Relaxed structures: R-3m PtCoO2(0001) on F-43m GaP(111)B

7 cells of PtCoO2(0001) on 4 of GaP(111)B, with [5-4-10] along [10-1]; the film is strained by +3.2% and +3.2% in the plane and −1.1% along its normal. The learned potential PET-MAD placed the film on the substrate, for up to three pairs of terminations. DFT then relaxed up to 6 Å on each side of the interface, with the rest of the substrate held and the rest of the film rigid, and the same atoms of each slab alone.

The interface (14 Co, 32 Ga, 28 O, 32 P and 14 Pt atoms), relaxed in r2SCAN+rVV10:
120
Lattice="7.6854 0 0 -3.8427 6.6558 0 0 0 50.4" pbc="T T F"
P 3.844 4.443 7.296
Ga 3.846 2.469 8.811
Ga -2.137 5.426 8.817
Ga 2.137 5.429 8.816
P 3.84 0.002 9.282
Ga 0.003 2.227 9.611
P 1.94 3.34 9.905
P 5.75 3.339 9.908
P 3.843 6.647 9.905
Ga 3.841 0.005 11.83
Ga -0.001 0.017 12.241
Ga -1.903 3.321 12.243
Ga 1.908 3.322 12.242
P 1.972 1.081 12.901
P 5.71 1.078 12.9
P 3.844 4.438 12.946
P 0.001 4.501 12.9
Ga 1.921 1.109 15.266
Ga 5.764 1.109 15.266
Ga 0 4.437 15.266
Ga 3.843 4.437 15.266
P 0 2.219 16.051
P 3.843 2.219 16.051
P -1.921 5.546 16.051
P 1.921 5.546 16.051
Ga 0 2.219 18.404
Ga 3.843 2.219 18.404
Ga -1.921 5.546 18.404
Ga 1.921 5.546 18.404
P 0 0 19.188
P 3.843 0 19.188
P -1.921 3.328 19.188
P 1.921 3.328 19.188
Ga 0 0 21.541
Ga 3.843 0 21.541
Ga -1.921 3.328 21.541
Ga 1.921 3.328 21.541
P 1.921 1.109 22.326
P 5.764 1.109 22.326
P 0 4.437 22.326
P 3.843 4.437 22.326
Ga 1.921 1.109 24.679
Ga 5.764 1.109 24.679
Ga 0 4.437 24.679
Ga 3.843 4.437 24.679
P 0 2.219 25.463
P 3.843 2.219 25.463
P -1.921 5.546 25.463
P 1.921 5.546 25.463
Ga -0.049 2.254 27.796
Ga 1.913 5.484 27.796
Ga -1.865 5.569 27.796
Ga 3.843 2.218 27.89
P 3.842 6.654 28.383
P 1.865 3.284 28.666
P -1.929 3.396 28.664
P 0.064 6.628 28.664
Ga 3.839 6.652 30.665
Ga -1.693 3.436 31.035
Ga 1.704 3.466 31.039
Ga -0.015 6.398 31.035
P 1.9 0.962 31.571
P 5.891 1.158 31.568
P 3.733 4.518 31.57
Pt -0.004 4.434 32.452
Pt 4.543 0.544 33.408
Pt 2.045 2.435 33.405
Pt 4.936 3.656 33.407
Pt -0.71 1.583 33.5
Pt 2.822 5.247 33.499
Pt -2.119 6.465 33.5
O 4.381 0.601 35.478
O 2.175 2.549 35.477
O 4.964 3.486 35.479
O -0.003 4.431 35.508
O 2.71 5.397 35.55
O -0.522 1.599 35.55
O -2.196 6.296 35.551
Co 6.032 0.318 36.448
Co 1.103 1.26 36.448
Co 3.84 2.212 36.405
Co -1.081 3.181 36.437
Co 1.619 4.122 36.436
Co 4.384 5.058 36.448
Co -0.547 5.989 36.437
O 2.757 0.953 37.361
O 5.472 1.904 37.362
O 0.549 2.847 37.372
O 3.291 3.78 37.361
O -1.651 4.745 37.372
O 1.093 5.701 37.372
O 3.84 6.649 37.377
Pt 2.741 0.944 39.365
Pt 5.486 1.895 39.365
Pt 0.545 2.846 39.365
Pt 3.29 3.797 39.365
Pt -1.651 4.748 39.365
Pt 1.094 5.698 39.365
Pt 3.839 6.649 39.365
O 2.739 0.944 41.337
O 5.484 1.895 41.337
O 0.544 2.846 41.337
O 3.288 3.797 41.337
O -1.652 4.747 41.337
O 1.092 5.698 41.337
O 3.837 6.649 41.337
Co 4.387 0.629 42.298
Co -0.553 1.58 42.298
Co 2.191 2.531 42.298
Co 4.936 3.482 42.298
Co -0.004 4.433 42.298
Co 2.74 5.383 42.298
Co -2.2 6.334 42.298
O 6.035 0.313 43.134
O 1.095 1.264 43.134
O 3.839 2.215 43.134
O -1.101 3.166 43.134
O 1.644 4.117 43.134
O 4.388 5.067 43.134
O -0.552 6.018 43.134

The strained slab of R-3m PtCoO2(0001) alone (14 Co, 28 O and 14 Pt atoms), relaxed in r2SCAN+rVV10:
56
Lattice="7.6854 0 0 -3.8427 6.6558 0 0 0 23.04" pbc="T T F"
Pt 4.388 0.627 6.723
Pt -0.553 1.578 6.723
Pt 2.192 2.529 6.723
Pt 4.937 3.48 6.723
Pt -0.004 4.43 6.723
Pt 2.741 5.381 6.723
Pt -2.199 6.332 6.723
O 4.386 0.622 8.728
O -0.554 1.573 8.727
O 2.19 2.524 8.728
O 4.936 3.475 8.728
O -0.005 4.426 8.728
O 2.74 5.377 8.728
O -2.201 6.327 8.728
Co 6.034 0.305 9.656
Co 1.093 1.256 9.656
Co 3.837 2.207 9.655
Co -1.103 3.158 9.656
Co 1.642 4.109 9.656
Co 4.386 5.059 9.655
Co -0.554 6.01 9.656
O 2.74 0.939 10.59
O 5.484 1.89 10.59
O 0.544 2.841 10.59
O 3.289 3.791 10.59
O -1.652 4.742 10.59
O 1.093 5.693 10.59
O 3.838 6.644 10.59
Pt 2.739 0.941 12.588
Pt 5.484 1.891 12.588
Pt 0.544 2.842 12.588
Pt 3.288 3.793 12.588
Pt -1.652 4.744 12.588
Pt 1.093 5.695 12.588
Pt 3.837 6.646 12.588
O 2.738 0.941 14.559
O 5.483 1.891 14.559
O 0.542 2.842 14.559
O 3.287 3.793 14.559
O -1.654 4.744 14.559
O 1.091 5.695 14.559
O 3.836 6.646 14.559
Co 4.386 0.626 15.52
Co -0.555 1.576 15.52
Co 2.19 2.527 15.52
Co 4.935 3.478 15.52
Co -0.006 4.429 15.52
Co 2.739 5.38 15.52
Co -2.202 6.33 15.52
O 6.034 0.31 16.356
O 1.093 1.261 16.356
O 3.838 2.212 16.356
O -1.103 3.162 16.356
O 1.642 4.113 16.356
O 4.387 5.064 16.356
O -0.554 6.015 16.356

The interface (14 Co, 32 Ga, 28 O, 32 P and 14 Pt atoms), relaxed in r2SCAN+rVV10:
120
Lattice="7.6854 0 0 -3.8427 6.6558 0 0 0 48" pbc="T T F"
Ga 1.921 1.27 6.842
Ga 0.139 4.359 6.84
Ga 3.709 4.362 6.84
P -0.211 2.099 6.942
P 4.053 2.099 6.941
P 1.922 5.79 6.944
P -1.918 5.549 7.011
Ga -0.006 2.216 9.333
Ga 3.852 2.216 9.334
Ga 1.924 5.557 9.335
Ga -1.919 5.549 9.422
P 1.923 3.329 10.148
P 3.851 0.005 10.16
P 7.681 0.006 10.159
P 5.765 3.322 10.159
Ga 0 0 12.503
Ga 3.843 0 12.503
Ga -1.921 3.328 12.503
Ga 1.921 3.328 12.503
P 1.921 1.109 13.288
P 5.764 1.109 13.288
P 0 4.437 13.288
P 3.843 4.437 13.288
Ga 1.921 1.109 15.641
Ga 5.764 1.109 15.641
Ga 0 4.437 15.641
Ga 3.843 4.437 15.641
P 0 2.219 16.425
P 3.843 2.219 16.425
P -1.921 5.546 16.425
P 1.921 5.546 16.425
Ga 0 2.219 18.778
Ga 3.843 2.219 18.778
Ga -1.921 5.546 18.778
Ga 1.921 5.546 18.778
P 0 0 19.563
P 3.843 0 19.563
P -1.921 3.328 19.563
P 1.921 3.328 19.563
Ga 0 0 21.916
Ga 3.843 0 21.916
Ga -1.921 3.328 21.916
Ga 1.921 3.328 21.916
P 1.921 1.109 22.7
P 5.764 1.109 22.7
P 0 4.437 22.7
P 3.843 4.437 22.7
Ga 5.791 1.129 25.026
Ga 3.806 4.412 25.028
Ga 1.9 1.172 25.067
Ga 0.044 4.396 25.094
P -1.932 5.557 25.719
P 3.876 2.2 25.834
P 1.943 5.595 25.837
P -0.027 2.197 25.968
Ga -2.415 5.44 27.933
Ga 3.912 2.209 28.191
Ga 2.061 5.665 28.197
Ga -0.052 2.343 28.424
P 1.993 3.396 28.716
P 5.701 3.432 29.198
P 4.319 0.232 29.416
P 0.062 0.097 29.541
Pt -1.479 5.914 30.076
Ga 2.32 3.552 31
Pt 5.459 3.331 31.434
Pt 5.095 0.502 31.503
Pt -0.017 1.64 31.455
Pt 3.634 5.578 31.491
Pt 0.192 4.674 31.642
Pt 2.6 1.282 31.75
O 2.837 2.328 33.546
O 5.561 3.335 33.528
O 3.417 5.242 33.54
O 5.082 0.491 33.583
O 0.095 1.478 33.558
O 0.652 4.29 33.579
O -1.529 6.197 33.582
Co 6.698 0.17 34.491
Co 1.752 1.107 34.518
Co 4.499 2.067 34.488
Co -0.452 3.027 34.487
Co 2.305 3.968 34.471
Co -2.634 4.93 34.483
Co 0.101 5.877 34.509
O 3.402 0.801 35.432
O 6.142 1.761 35.422
O 1.196 2.717 35.42
O 3.94 3.648 35.411
O -0.999 4.607 35.423
O 1.774 5.55 35.421
O -3.189 6.503 35.423
Pt 3.399 0.802 37.42
Pt 6.144 1.753 37.42
Pt 1.204 2.704 37.42
Pt 3.948 3.655 37.42
Pt -0.992 4.606 37.42
Pt 1.752 5.557 37.42
Pt -3.188 6.507 37.42
O 3.398 0.802 39.391
O 6.143 1.753 39.391
O 1.202 2.704 39.391
O 3.947 3.655 39.391
O -0.994 4.606 39.391
O 1.751 5.556 39.391
O -3.19 6.507 39.391
Co 5.046 0.487 40.352
Co 0.105 1.438 40.352
Co 2.85 2.389 40.352
Co 5.595 3.34 40.352
Co 0.654 4.291 40.352
Co 3.399 5.241 40.352
Co -1.542 6.192 40.352
O 6.693 0.172 41.188
O 1.753 1.123 41.188
O 4.498 2.073 41.188
O -0.443 3.024 41.188
O 2.302 3.975 41.188
O -2.639 4.926 41.188
O 0.106 5.877 41.188
